Relaxed structures from a DFT study of La on Zr's site in HfZrO4 (P-1)

They can include metastable forms and reference structures, such as a clean host or a free molecule. Learned potentials proposed many of the starting structures, and made any amorphous part.

A periodic cell (Hf12LaO48Zr11, charge -1), relaxed in r2SCAN:
72
Lattice="-6.0065 5.1987 -5.2178 -6.0416 -5.2094 -5.2139 -3.3502 0.0228 10.493" pbc="T T T"
O -8.295 -0.923 -7.09
La -10.222 0.137 -6.676
Hf -7.314 -2.434 -6.3
Hf -7.327 2.842 -6.282
O -9.039 1.918 -5.959
O -11.04 -1.418 -5.162
O -6.258 -3.953 -5.126
O -6.259 1.264 -5.099
O -11.463 1.35 -4.961
O -8.134 -1.733 -4.416
O -8.07 3.491 -4.349
Hf -9.846 -2.825 -4.093
Hf -9.807 2.418 -4.095
Zr -6.909 -0.24 -3.683
Zr -12.068 -0.23 -3.645
O -8.655 0.864 -3.419
O -5.433 3.721 -2.756
O -10.454 -1.358 -2.658
O -5.294 -1.344 -2.707
O -5.931 -3.765 -2.568
O -5.835 1.301 -2.463
O -10.946 1.359 -2.43
O -7.637 -0.884 -1.779
O -2.469 -0.821 -1.774
O -12.765 -0.86 -1.725
O -7.606 4.363 -1.721
Zr -14.5 0.233 -1.468
Zr -9.378 0.216 -1.494
Zr -4.235 0.219 -1.495
Hf -6.455 -2.384 -1.067
Hf -6.494 2.78 -1.048
O -8.195 -3.442 -0.786
O -8.189 1.732 -0.775
O -3.056 1.774 -0.802
O -10.028 -1.277 -0.077
O -4.89 -1.265 -0.084
O -5.371 1.248 0.139
O -10.484 1.293 0.137
O -7.221 -1.716 0.825
O -12.354 -1.754 0.857
O -7.277 3.485 0.853
Hf -8.92 -2.808 1.12
Hf -8.947 2.402 1.137
Zr -11.12 -0.224 1.522
Zr -6.031 -0.217 1.548
Zr -0.887 -0.206 1.536
O -12.825 0.904 1.676
O -7.79 -4.334 1.826
O -7.757 0.892 1.822
O -2.646 0.856 1.809
O -9.43 -1.356 2.511
O -4.441 -1.34 2.538
O -9.556 3.873 2.54
O -10.083 -3.833 2.76
O -10.057 1.385 2.774
O -4.94 1.372 2.757
O -6.728 -0.836 3.478
Zr -8.488 0.223 3.734
Zr -3.34 0.236 3.738
Hf -5.58 -2.369 4.172
Hf -5.565 2.816 4.178
O -7.332 -3.394 4.401
O -7.292 1.753 4.44
O -4.01 -1.26 5.144
O -9.135 -1.268 5.174
O -9.096 3.949 5.156
O -4.473 1.296 5.368
O -6.324 -1.711 6.07
Hf -8.044 2.379 6.349
Hf -8.044 -2.802 6.351
Zr -5.135 -0.199 6.782
O -6.868 0.893 7.063

A periodic cell (Hf12LaO48Zr11, charge +1), relaxed in r2SCAN:
72
Lattice="-6.0065 5.1987 -5.2178 -6.0416 -5.2094 -5.2139 -3.3502 0.0228 10.493" pbc="T T T"
O -9.186 2.081 -7.405
O -8.152 -0.786 -6.955
La -10.22 0.007 -6.624
Hf -7.333 -2.459 -6.242
O -6.277 -3.954 -5.083
O -11.077 -1.456 -5.126
O -6.298 1.273 -5.131
O -11.33 1.343 -4.982
O -8.185 3.292 -4.563
O -8.136 -1.784 -4.359
Hf -9.865 -2.842 -4.07
Hf -4.735 -2.742 -4.046
Hf -9.933 2.46 -3.94
Zr -6.962 -0.216 -3.689
Zr -12.073 -0.255 -3.613
O -8.745 0.834 -3.51
O -5.447 3.751 -2.761
O -5.358 -1.297 -2.674
O -5.916 -3.827 -2.567
O -10.477 -1.367 -2.634
O -5.865 1.316 -2.481
O -10.981 1.359 -2.374
O -7.667 -0.891 -1.779
O -7.691 4.253 -1.837
O -12.801 -0.92 -1.739
O -2.439 -0.745 -1.717
Zr -9.393 0.186 -1.487
Zr -4.247 0.23 -1.477
Zr -14.489 0.249 -1.42
Hf -6.447 -2.395 -1.083
Hf -6.526 2.759 -1.053
O -8.142 -3.523 -0.768
O -8.205 1.706 -0.78
O -3.111 1.852 -0.822
O -10 -1.312 -0.064
O -4.846 -1.317 -0.078
O -5.39 1.216 0.137
O -10.473 1.249 0.179
O -7.193 -1.73 0.798
O -7.326 3.547 0.804
O -12.39 -1.621 0.925
Hf -8.875 -2.84 1.123
Hf -8.934 2.399 1.125
Zr -0.967 -0.27 1.487
Zr -10.95 -0.285 1.576
Zr -6.06 -0.213 1.556
O -2.703 0.77 1.763
O -7.723 -4.282 1.917
O -7.72 0.914 1.854
O -12.595 1.129 1.943
O -9.389 -1.368 2.503
O -9.565 3.872 2.542
O -4.482 -1.338 2.597
O -10.053 -3.825 2.793
O -9.975 1.37 2.766
O -4.938 1.362 2.797
O -6.772 -0.906 3.469
Zr -8.463 0.21 3.782
Zr -3.353 0.218 3.76
Hf -10.621 2.88 4.079
Hf -5.567 2.814 4.214
Hf -5.616 -2.377 4.258
O -7.267 1.73 4.511
O -7.274 -3.521 4.619
O -9.149 3.934 5.139
O -9.128 -1.288 5.223
O -4.037 -1.271 5.167
O -4.457 1.306 5.398
O -6.378 -1.62 6.076
Hf -8.064 2.379 6.361
Zr -5.149 -0.157 6.8
O -6.87 0.938 7.104

A periodic cell (Hf24LaO96Zr23, charge -1), relaxed in r2SCAN:
144
Lattice="4.2063 -10.4216 -5.2528 -4.2767 -10.3946 5.2606 -6.9153 -0.0147 -10.4522" pbc="T T T"
Zr -3.616 -10.653 -14.188
O -2.615 -8.995 -13.068
O -4.306 -6.106 -12.258
O -4.328 -11.289 -12.234
La -0.887 -10.293 -11.948
Hf -3.131 -7.616 -11.551
Hf -3.21 -12.858 -11.535
O -4.914 -13.902 -11.254
O -4.869 -8.674 -11.265
O -6.743 -16.912 -10.557
O -6.735 -11.704 -10.555
O -6.708 -6.499 -10.559
O -6.69 -1.3 -10.587
O -1.715 -11.852 -10.436
O -2.127 -9.071 -10.233
O -3.932 -17.354 -9.663
O -3.919 -6.932 -9.653
O -4 -12.142 -9.637
Hf -5.653 -18.452 -9.38
Hf -5.615 -8.03 -9.364
Hf -0.464 -8.007 -9.368
Hf -5.605 -2.857 -9.378
Hf -5.659 -13.244 -9.343
Zr -7.857 -15.862 -8.913
Zr -2.736 -15.861 -8.938
Zr -2.737 -10.655 -8.913
Zr -7.848 -10.642 -8.917
Zr -7.832 -5.443 -8.916
Zr -2.699 -5.438 -8.944
O -4.467 -14.748 -8.656
O 0.675 -9.561 -8.697
O -4.431 -4.347 -8.656
O -4.465 -9.545 -8.646
O -1.104 -6.564 -7.957
O -6.36 -1.495 -8.003
O -6.248 -16.957 -7.937
O -6.278 -11.777 -7.934
O -1.117 -11.776 -7.929
O -6.248 -6.586 -7.943
O -6.777 -14.266 -7.702
O -1.621 -14.261 -7.734
O -6.768 -9.066 -7.713
O -1.603 -9.067 -7.693
O -6.748 -3.919 -7.694
O 1.704 -11.299 -7.054
O -3.412 -16.444 -6.998
O -8.573 -11.285 -6.992
O -3.437 -11.291 -7.007
O -8.552 -6.077 -7.002
O -3.411 -6.092 -7.019
Zr -0.03 -10.2 -6.753
Zr -5.176 -15.395 -6.733
Zr -5.171 -10.184 -6.737
Zr -5.148 -4.998 -6.728
Hf -2.26 -17.984 -6.297
Hf -7.406 -12.806 -6.29
Hf -2.248 -12.804 -6.31
Hf -7.388 -7.598 -6.302
Hf -2.24 -7.605 -6.312
O 1.164 -8.676 -6.056
O -9.138 -8.627 -6.073
O -3.975 -18.894 -5.972
O -9.125 -13.886 -6.023
O -3.974 -13.869 -6.034
O -3.952 -8.679 -6.029
O -3.96 -3.458 -6.034
O -5.851 -16.87 -5.308
O -0.681 -16.887 -5.335
O -5.826 -11.694 -5.336
O -0.677 -11.691 -5.336
O -5.8 -6.506 -5.327
O -0.666 -6.501 -5.343
O -6.303 -14.328 -5.091
O -1.165 -14.335 -5.118
O -6.265 -9.126 -5.124
O -1.148 -9.138 -5.102
O -6.281 -3.979 -5.093
O -1.118 -3.956 -5.106
O -8.157 -12.168 -4.396
O -2.982 -12.162 -4.417
O 2.107 -12.158 -4.448
O -2.987 -6.954 -4.41
O 2.143 -6.974 -4.428
O -3.009 -1.731 -4.441
O -2.987 -17.331 -4.349
Hf -4.708 -13.234 -4.129
Hf 0.401 -13.227 -4.146
Hf -4.713 -8.021 -4.129
Hf 0.418 -8.034 -4.143
Hf -4.717 -2.828 -4.117
Zr -1.814 -15.826 -3.693
Zr -6.914 -10.643 -3.733
Zr -1.809 -10.635 -3.698
Zr -1.795 -5.442 -3.7
O -8.624 -9.515 -3.581
O 1.548 -9.573 -3.454
O -3.55 -14.737 -3.407
O 1.558 -14.749 -3.442
O -3.535 -9.534 -3.427
O -3.519 -4.341 -3.426
O -0.244 -16.981 -2.72
O -5.225 -11.783 -2.746
O -0.228 -11.776 -2.721
O -0.213 -6.573 -2.727
O -5.334 -6.549 -2.717
O -0.772 -19.466 -2.515
O -5.863 -14.269 -2.473
O -0.735 -14.257 -2.488
O -0.725 -9.053 -2.486
O -5.841 -9.035 -2.493
O -0.701 -3.855 -2.494
O -2.535 -16.471 -1.754
O -7.428 -11.316 -1.847
O -2.519 -11.268 -1.768
O -2.513 -6.079 -1.777
Zr -4.272 -15.4 -1.493
Zr 0.83 -15.409 -1.516
Zr -4.277 -10.195 -1.514
Zr 0.86 -10.192 -1.509
Zr -4.246 -4.979 -1.506
Zr 0.878 -4.998 -1.524
Hf -1.389 -18.013 -1.08
Hf -6.458 -12.833 -1.058
Hf -1.374 -12.798 -1.075
Hf -1.358 -7.602 -1.074
Hf -1.339 -2.388 -1.089
O -3.099 -13.86 -0.791
O -3.082 -8.664 -0.799
O -3.057 -3.462 -0.8
O -4.925 -11.697 -0.084
O -0.309 -19.554 0.082
O -0.306 -14.347 0.126
O -5.397 -9.129 0.129
O -0.271 -9.132 0.124
O -0.256 -3.932 0.117
O -2.118 -12.161 0.838
O -2.104 -6.96 0.832
Hf -3.836 -13.226 1.119
Hf -3.83 -8.022 1.105
Zr -6.072 -10.627 1.535
O -2.68 -14.75 1.814
O -2.676 -9.552 1.792
O -4.485 -11.761 2.516
Zr -3.39 -10.176 3.726

A periodic cell (Hf24LaO96Zr23, charge +1), relaxed in r2SCAN:
144
Lattice="4.2063 -10.4216 -5.2528 -4.2767 -10.3946 5.2606 -6.9153 -0.0147 -10.4522" pbc="T T T"
Zr -3.624 -10.642 -14.189
O -2.542 -9.013 -13.061
O -4.317 -6.11 -12.251
O -4.326 -11.301 -12.249
La -0.86 -10.405 -11.902
Hf -3.123 -7.613 -11.563
Hf -3.24 -12.871 -11.531
O -4.92 -13.934 -11.247
O -4.826 -8.698 -11.246
O -6.735 -16.926 -10.561
O -6.733 -11.707 -10.557
O -6.699 -6.498 -10.552
O -6.686 -1.285 -10.574
O -1.741 -11.865 -10.41
O -1.98 -9.06 -10.263
O -3.968 -17.264 -9.705
O -4.019 -12.133 -9.641
O -3.881 -6.938 -9.648
Hf -5.604 -8.021 -9.358
Hf -5.614 -2.835 -9.37
Hf -5.671 -18.35 -9.33
Hf -5.677 -13.238 -9.341
Hf -0.573 -7.952 -9.224
Zr -7.89 -15.833 -8.915
Zr -2.747 -15.826 -8.947
Zr -2.745 -10.673 -8.899
Zr -7.848 -10.638 -8.919
Zr -7.831 -5.451 -8.921
Zr -2.726 -5.407 -8.936
O 0.616 -9.575 -8.813
O -4.47 -14.725 -8.64
O -4.431 -9.523 -8.636
O -4.427 -4.316 -8.649
O -6.328 -1.459 -7.978
O -6.294 -16.897 -7.935
O -6.277 -11.755 -7.93
O -1.115 -11.773 -7.928
O -6.239 -6.569 -7.939
O -1.141 -6.55 -7.908
O -1.607 -14.257 -7.738
O -6.786 -14.233 -7.698
O -6.752 -9.055 -7.712
O -1.615 -9.052 -7.668
O -6.755 -3.904 -7.698
O -4.097 -18.74 -7.449
O 1.698 -11.276 -7.071
O -3.379 -16.392 -6.975
O -8.583 -11.303 -7.006
O -3.429 -11.297 -7.008
O -8.593 -6.147 -7.043
O -3.416 -6.062 -6.998
Zr -0.034 -10.216 -6.755
Zr -5.174 -15.379 -6.73
Zr -5.167 -10.185 -6.749
Zr -5.163 -4.996 -6.724
Hf -7.404 -12.786 -6.286
Hf -2.236 -12.812 -6.308
Hf -7.389 -7.6 -6.286
Hf -2.253 -7.589 -6.272
O 1.161 -8.688 -6.072
O -3.988 -3.397 -6.061
O -9.102 -13.87 -5.978
O -3.972 -13.862 -6.043
O -3.95 -8.674 -6.03
O -9.058 -8.742 -5.9
O -5.807 -16.903 -5.31
O -5.785 -11.73 -5.337
O -0.668 -11.695 -5.342
O -5.807 -6.52 -5.326
O -0.658 -6.483 -5.33
O -1.166 -14.37 -5.124
O -6.305 -14.336 -5.087
O -6.244 -9.166 -5.114
O -1.138 -9.138 -5.098
O -6.279 -3.978 -5.099
O -1.116 -3.939 -5.096
O -3.102 -17.508 -4.591
O 2.102 -12.15 -4.454
O 2.123 -6.937 -4.467
O -2.948 -12.205 -4.404
O -2.972 -6.955 -4.393
O -3 -1.752 -4.421
O -8.17 -12.037 -4.343
Hf -4.67 -13.273 -4.144
Hf 0.396 -13.244 -4.146
Hf -4.68 -8.034 -4.149
Hf 0.417 -8.028 -4.144
Hf -4.713 -2.833 -4.104
Zr -1.863 -15.905 -3.76
Zr -6.732 -10.705 -3.705
Zr -1.787 -10.645 -3.7
Zr -1.773 -5.431 -3.686
O -3.578 -14.832 -3.459
O 1.567 -14.743 -3.436
O -3.507 -9.559 -3.445
O 1.57 -9.543 -3.442
O -3.52 -4.356 -3.441
O -8.38 -9.284 -3.331
O -0.276 -16.994 -2.76
O -5.18 -11.803 -2.77
O -0.209 -11.801 -2.719
O -5.336 -6.554 -2.733
O -0.202 -6.571 -2.716
O -0.775 -19.475 -2.524
O -5.842 -14.267 -2.463
O -0.773 -14.304 -2.517
O -5.748 -9.051 -2.524
O -0.712 -9.062 -2.483
O -0.703 -3.85 -2.483
O -2.595 -16.563 -1.863
O -2.5 -11.284 -1.773
O -2.513 -6.083 -1.78
O -7.293 -11.191 -1.748
Zr -4.262 -15.394 -1.478
Zr 0.815 -15.42 -1.542
Zr -4.234 -10.217 -1.503
Zr 0.868 -10.192 -1.504
Zr -4.224 -4.964 -1.514
Zr 0.881 -4.982 -1.504
Hf -6.393 -7.549 -1.199
Hf -1.396 -18.032 -1.089
Hf -1.359 -12.815 -1.087
Hf -1.345 -7.601 -1.076
Hf -1.339 -2.37 -1.09
Hf -6.456 -12.851 -1.025
O -3.085 -13.885 -0.795
O -3.067 -8.684 -0.793
O -3.057 -3.451 -0.809
O -4.911 -11.696 -0.072
O -4.924 -6.492 -0.132
O -0.302 -19.528 0.098
O -0.314 -14.352 0.115
O -5.432 -9.123 0.083
O -0.249 -9.125 0.126
O -0.248 -3.919 0.122
O -2.121 -12.147 0.822
O -2.124 -6.941 0.802
Hf -3.834 -13.2 1.132
Hf -3.827 -8.033 1.087
Zr -6.076 -10.614 1.522
O -2.682 -14.722 1.842
O -2.651 -9.505 1.837
O -4.484 -11.75 2.526
Zr -3.382 -10.169 3.745

A periodic cell (Hf12LaO48Zr11, charge +1), relaxed in HSE06:
72
Lattice="-6.0065 5.1987 -5.2178 -6.0416 -5.2094 -5.2139 -3.3502 0.0228 10.493" pbc="T T T"
O -9.191 2.054 -7.399
O -8.177 -0.791 -6.979
La -10.236 0.006 -6.637
Hf -7.339 -2.456 -6.25
O -6.28 -3.963 -5.088
O -11.081 -1.447 -5.124
O -6.296 1.262 -5.128
O -11.315 1.334 -4.977
O -8.176 3.308 -4.559
O -8.133 -1.768 -4.369
Hf -9.862 -2.84 -4.066
Hf -4.742 -2.745 -4.052
Hf -9.923 2.468 -3.934
Zr -6.962 -0.215 -3.685
Zr -12.075 -0.258 -3.606
O -8.728 0.842 -3.496
O -5.461 3.756 -2.761
O -5.366 -1.291 -2.676
O -5.913 -3.84 -2.574
O -10.489 -1.355 -2.63
O -5.854 1.305 -2.48
O -10.965 1.352 -2.371
O -7.707 4.247 -1.852
O -12.819 -0.926 -1.755
O -7.681 -0.896 -1.795
O -2.446 -0.738 -1.728
Zr -9.39 0.182 -1.489
Zr -4.241 0.229 -1.481
Zr -14.488 0.251 -1.424
Hf -6.444 -2.395 -1.086
Hf -6.53 2.754 -1.054
O -8.141 -3.538 -0.762
O -8.206 1.69 -0.774
O -3.12 1.842 -0.815
O -10.003 -1.304 -0.064
O -4.844 -1.312 -0.083
O -5.383 1.206 0.143
O -10.469 1.24 0.182
O -7.189 -1.717 0.791
O -7.326 3.561 0.796
O -12.387 -1.614 0.918
Hf -8.873 -2.843 1.128
Hf -8.931 2.398 1.127
Zr -0.966 -0.266 1.493
Zr -10.953 -0.286 1.574
Zr -6.062 -0.212 1.561
O -2.685 0.774 1.778
O -7.705 -4.277 1.933
O -7.701 0.92 1.869
O -12.583 1.143 1.967
O -9.401 -1.353 2.494
O -9.574 3.882 2.54
O -4.494 -1.328 2.596
O -10.039 -3.834 2.791
O -9.969 1.362 2.766
O -4.922 1.355 2.799
O -6.787 -0.908 3.458
Zr -8.465 0.212 3.773
Zr -3.35 0.214 3.757
Hf -10.627 2.882 4.081
Hf -5.568 2.816 4.216
Hf -5.618 -2.374 4.259
O -7.27 1.716 4.516
O -7.278 -3.532 4.622
O -9.151 3.944 5.137
O -9.133 -1.279 5.216
O -4.038 -1.261 5.165
O -4.453 1.295 5.402
O -6.376 -1.612 6.078
Hf -8.065 2.374 6.364
Zr -5.15 -0.156 6.807
O -6.856 0.94 7.116

A periodic cell (Hf12LaO48Zr11, charge -1), relaxed in HSE06:
72
Lattice="-6.0065 5.1987 -5.2178 -6.0416 -5.2094 -5.2139 -3.3502 0.0228 10.493" pbc="T T T"
O -8.299 -0.925 -7.108
La -10.226 0.135 -6.665
Hf -7.316 -2.432 -6.3
Hf -7.325 2.846 -6.283
O -9.039 1.919 -5.956
O -11.046 -1.415 -5.157
O -6.259 -3.963 -5.125
O -6.256 1.255 -5.098
O -11.461 1.341 -4.955
O -8.131 -1.719 -4.421
O -8.066 3.504 -4.354
Hf -9.847 -2.826 -4.093
Hf -9.805 2.416 -4.094
Zr -6.911 -0.236 -3.682
Zr -12.069 -0.229 -3.646
O -8.641 0.864 -3.405
O -5.446 3.729 -2.76
O -10.466 -1.346 -2.656
O -5.307 -1.333 -2.71
O -5.924 -3.775 -2.572
O -5.825 1.288 -2.461
O -10.933 1.346 -2.426
O -7.649 -0.887 -1.795
O -2.482 -0.818 -1.789
O -12.779 -0.86 -1.742
O -7.622 4.361 -1.735
Zr -14.5 0.231 -1.467
Zr -9.374 0.214 -1.497
Zr -4.235 0.219 -1.498
Hf -6.454 -2.388 -1.068
Hf -6.495 2.782 -1.048
O -8.2 -3.453 -0.782
O -8.192 1.719 -0.772
O -3.063 1.765 -0.8
O -10.03 -1.267 -0.08
O -4.893 -1.255 -0.088
O -5.37 1.237 0.142
O -10.479 1.282 0.139
O -7.216 -1.703 0.819
O -12.35 -1.743 0.855
O -7.277 3.495 0.852
Hf -8.917 -2.809 1.122
Hf -8.946 2.399 1.138
Zr -11.118 -0.224 1.521
Zr -6.033 -0.214 1.549
Zr -0.89 -0.206 1.54
O -12.808 0.902 1.685
O -7.776 -4.334 1.844
O -7.741 0.894 1.838
O -2.634 0.857 1.823
O -9.436 -1.344 2.507
O -4.452 -1.329 2.535
O -9.568 3.886 2.536
O -10.072 -3.843 2.763
O -10.045 1.375 2.776
O -4.927 1.36 2.762
O -6.74 -0.838 3.463
Zr -8.487 0.22 3.732
Zr -3.336 0.233 3.738
Hf -5.58 -2.37 4.173
Hf -5.567 2.817 4.18
O -7.337 -3.405 4.402
O -7.296 1.742 4.445
O -4.012 -1.251 5.141
O -9.137 -1.259 5.172
O -9.098 3.96 5.152
O -4.469 1.286 5.37
O -6.319 -1.699 6.068
Hf -8.045 2.378 6.35
Hf -8.042 -2.806 6.351
Zr -5.137 -0.194 6.783
O -6.856 0.894 7.077

A periodic cell (Hf12LaO48Zr11, net moment 1 μB), relaxed in HSE06:
72
Lattice="-6.0065 5.1987 -5.2178 -6.0416 -5.2094 -5.2139 -3.3502 0.0228 10.493" pbc="T T T"
La -10.13 0.097 -6.661
Hf -7.33 2.863 -6.287
Hf -7.321 -2.549 -6.188
O -9.055 1.938 -5.984
O -11.039 -1.407 -5.165
O -6.255 -3.976 -5.095
O -6.261 1.26 -5.104
O -11.438 1.312 -4.991
O -8.16 -1.721 -4.423
O -8.062 3.493 -4.345
Hf -9.877 -2.834 -4.073
Hf -9.81 2.425 -4.102
Zr -12.063 -0.223 -3.652
Zr -6.908 -0.24 -3.684
O -8.648 0.852 -3.436
O -10.476 -1.353 -2.664
O -5.305 -1.344 -2.699
O -5.416 3.729 -2.73
O -5.871 -3.811 -2.54
O -5.837 1.284 -2.469
O -10.935 1.356 -2.448
O -7.648 -0.906 -1.809
O -2.475 -0.782 -1.766
O -12.766 -0.848 -1.73
O -7.632 4.346 -1.735
Zr -14.483 0.218 -1.47
Zr -9.357 0.216 -1.531
Zr -4.259 0.203 -1.502
Hf -6.451 -2.412 -1.068
Hf -6.494 2.774 -1.044
O -8.205 -3.476 -0.771
O -8.19 1.714 -0.774
O -3.104 1.805 -0.821
O -10.027 -1.26 -0.106
O -4.922 -1.267 -0.082
O -5.377 1.23 0.144
O -10.483 1.305 0.097
O -7.259 -1.708 0.829
O -12.336 -1.739 0.874
O -7.267 3.492 0.858
Hf -8.93 -2.846 1.093
Hf -8.947 2.425 1.131
Zr -11.125 -0.156 1.404
Zr -6.07 -0.216 1.551
Zr -0.883 -0.226 1.573
O -12.814 0.872 1.686
O -7.779 -4.337 1.836
O -7.771 0.893 1.846
O -2.626 0.863 1.819
O -9.535 -1.269 2.497
O -4.478 -1.322 2.53
O -9.568 3.912 2.539
O -10.06 -3.816 2.769
O -10.056 1.418 2.75
O -4.943 1.354 2.761
O -11.388 -0.854 3.385
O -6.79 -0.842 3.465
Zr -3.35 0.216 3.724
Zr -8.508 0.264 3.755
Hf -5.598 -2.36 4.155
Hf -5.569 2.815 4.174
O -7.345 -3.406 4.413
O -7.304 1.758 4.448
O -4.024 -1.249 5.134
O -9.138 -1.277 5.188
O -9.095 3.961 5.166
O -4.48 1.283 5.366
O -6.305 -1.718 6.085
Hf -8.027 -2.798 6.37
Hf -8.042 2.385 6.356
Zr -5.149 -0.19 6.789
O -6.873 0.883 7.071

A periodic cell (Hf12LaO48Zr11, charge +1), relaxed in DD-RSH-CAM:
72
Lattice="-6.0065 5.1987 -5.2178 -6.0416 -5.2094 -5.2139 -3.3502 0.0228 10.493" pbc="T T T"
O -9.179 2.04 -7.387
O -8.204 -0.829 -7.016
La -10.242 0.004 -6.641
Hf -7.342 -2.458 -6.25
O -6.271 -3.96 -5.084
O -11.094 -1.457 -5.13
O -6.285 1.261 -5.121
O -11.301 1.334 -4.966
O -8.183 3.319 -4.575
O -8.15 -1.738 -4.394
Hf -9.86 -2.839 -4.066
Hf -4.741 -2.744 -4.057
Hf -9.919 2.471 -3.93
Zr -6.964 -0.216 -3.681
Zr -12.083 -0.261 -3.607
O -8.707 0.867 -3.467
O -5.476 3.754 -2.769
O -5.375 -1.293 -2.683
O -5.901 -3.834 -2.575
O -10.503 -1.347 -2.637
O -5.839 1.302 -2.47
O -10.948 1.355 -2.362
O -7.723 4.223 -1.873
O -12.833 -0.945 -1.776
O -7.693 -0.916 -1.815
O -2.454 -0.745 -1.751
Zr -9.386 0.183 -1.488
Zr -4.237 0.228 -1.48
Zr -14.48 0.253 -1.422
Hf -6.446 -2.392 -1.084
Hf -6.538 2.748 -1.054
O -3.103 1.811 -0.786
O -8.126 -3.558 -0.737
O -8.19 1.665 -0.746
O -10.017 -1.303 -0.072
O -4.858 -1.313 -0.087
O -10.457 1.243 0.191
O -5.37 1.204 0.155
O -7.202 -1.697 0.772
O -7.341 3.578 0.776
O -12.394 -1.607 0.894
Hf -8.868 -2.84 1.132
Hf -8.928 2.397 1.132
Zr -0.972 -0.266 1.49
Zr -10.964 -0.285 1.568
Zr -6.069 -0.211 1.562
O -2.666 0.8 1.805
O -7.685 0.941 1.893
O -7.688 -4.257 1.955
O -12.574 1.164 1.978
O -9.414 -1.343 2.48
O -9.589 3.884 2.532
O -4.507 -1.323 2.587
O -10.022 -3.837 2.8
O -9.959 1.358 2.774
O -4.905 1.354 2.809
O -6.801 -0.926 3.44
Zr -8.46 0.212 3.772
Zr -3.343 0.214 3.76
Hf -10.63 2.888 4.074
Hf -5.571 2.815 4.214
Hf -5.623 -2.373 4.26
O -7.258 1.697 4.534
O -7.267 -3.546 4.641
O -9.16 3.948 5.129
O -9.145 -1.283 5.208
O -4.051 -1.265 5.157
O -4.438 1.297 5.411
O -6.388 -1.6 6.066
Hf -8.062 2.372 6.362
Zr -5.157 -0.152 6.806
O -6.845 0.961 7.136

A periodic cell (Hf12LaO48Zr11, charge -1), relaxed in DD-RSH-CAM:
72
Lattice="-6.0065 5.1987 -5.2178 -6.0416 -5.2094 -5.2139 -3.3502 0.0228 10.493" pbc="T T T"
O -8.32 -0.968 -7.142
La -10.211 0.13 -6.67
Hf -7.322 -2.436 -6.299
Hf -7.33 2.848 -6.285
O -9.018 1.893 -5.926
O -11.06 -1.421 -5.162
O -6.245 -3.961 -5.118
O -6.243 1.257 -5.088
O -11.445 1.339 -4.948
O -8.151 -1.691 -4.448
O -8.079 3.539 -4.379
Hf -9.845 -2.827 -4.09
Hf -9.797 2.422 -4.091
Zr -6.916 -0.236 -3.682
Zr -12.078 -0.232 -3.64
O -8.623 0.891 -3.378
O -5.46 3.73 -2.766
O -10.482 -1.341 -2.664
O -5.323 -1.329 -2.719
O -5.909 -3.777 -2.566
O -5.812 1.285 -2.452
O -10.918 1.345 -2.417
O -12.798 -0.886 -1.765
O -7.667 -0.909 -1.82
O -2.501 -0.844 -1.814
O -7.641 4.338 -1.757
Zr -14.495 0.232 -1.468
Zr -9.371 0.214 -1.496
Zr -4.231 0.216 -1.499
Hf -6.461 -2.384 -1.072
Hf -6.505 2.777 -1.049
O -8.184 -3.476 -0.757
O -3.051 1.737 -0.773
O -8.177 1.693 -0.746
O -10.045 -1.268 -0.087
O -4.904 -1.262 -0.099
O -10.465 1.285 0.148
O -5.357 1.235 0.152
O -12.365 -1.72 0.828
O -7.228 -1.682 0.796
O -7.294 3.52 0.826
Hf -8.911 -2.806 1.126
Hf -8.941 2.4 1.141
Zr -11.125 -0.224 1.52
Zr -6.038 -0.216 1.547
Zr -0.896 -0.202 1.541
O -12.788 0.931 1.706
O -7.76 -4.311 1.867
O -7.723 0.917 1.862
O -2.617 0.884 1.85
O -9.446 -1.336 2.496
O -4.465 -1.325 2.526
O -9.584 3.889 2.527
O -10.057 -3.847 2.772
O -10.028 1.37 2.786
O -4.913 1.358 2.77
O -6.754 -0.862 3.438
Zr -8.479 0.218 3.73
Zr -3.333 0.236 3.74
Hf -5.584 -2.368 4.171
Hf -5.572 2.816 4.179
O -7.323 -3.426 4.423
O -7.281 1.716 4.47
O -4.025 -1.252 5.132
O -9.11 3.958 5.143
O -9.152 -1.262 5.162
O -4.456 1.291 5.381
O -6.334 -1.673 6.043
Hf -8.036 -2.803 6.351
Hf -8.04 2.379 6.351
Zr -5.144 -0.193 6.784
O -6.841 0.919 7.102
